Relaxed structures from a DFT study of gaseous ZnHPh; name: hydrido(phenyl)zinc

They can include metastable forms and fragments. An ion may have rearranged or come apart. Learned potentials proposed many of the starting structures.

The neutral form of ZnHPh (6 C, 6 H and 1 Zn atoms, singlet), relaxed in ωB97X-D3(BJ):
13
pbc="F F F"
Zn -1.382 -2.53 -0.505
H -2.106 -3.86 -0.77
C 0.397 -0.286 -1.127
C 1.057 0.922 -0.891
C 0.869 1.595 0.318
C 0.02 1.054 1.285
C -0.636 -0.155 1.04
C -0.467 -0.855 -0.171
H 0.566 -0.79 -2.085
H 1.722 1.34 -1.653
H 1.384 2.542 0.506
H -0.131 1.576 2.235
H -1.295 -0.554 1.819

The cation of ZnHPh (6 C, 6 H and 1 Zn atoms, charge +1, doublet), relaxed in ωB97X-D3(BJ):
13
pbc="F F F"
Zn -1.096 -2.613 -0.34
H -1.39 -4.101 -0.372
C 0.154 -0.11 -1.298
C 1.08 0.844 -0.912
C 0.999 1.404 0.382
C 0.005 1.006 1.303
C -0.926 0.052 0.927
C -0.718 -0.629 -0.303
H 0.16 -0.509 -2.317
H 1.844 1.189 -1.614
H 1.682 2.215 0.654
H -0.051 1.474 2.289
H -1.742 -0.222 1.603

The anion of ZnHPh (6 C, 6 H and 1 Zn atoms, charge -1, doublet), relaxed in ωB97X-D3(BJ):
13
pbc="F F F"
Zn -0.206 -2.457 -1.841
H -1.056 -3.782 -1.42
C 0.729 0.362 -1.069
C 0.838 1.492 -0.249
C 0.202 1.518 0.996
C -0.539 0.404 1.403
C -0.634 -0.716 0.566
C -0.006 -0.78 -0.695
H 1.239 0.369 -2.041
H 1.421 2.359 -0.582
H 0.282 2.398 1.644
H -1.045 0.409 2.376
H -1.224 -1.575 0.913
